Relaxed crystal structures

CaMgFe4 (F-43m), relaxed in r2SCAN:
{"group": "F-43m", "cell": {"a": 7.262}, "sites": [["Ca", "4a", 0, 0, 0], ["Mg", "4c", 0.25, 0.25, 0.25], ["Fe", "16e", 0.6248, 0.6248, 0.6248]]}
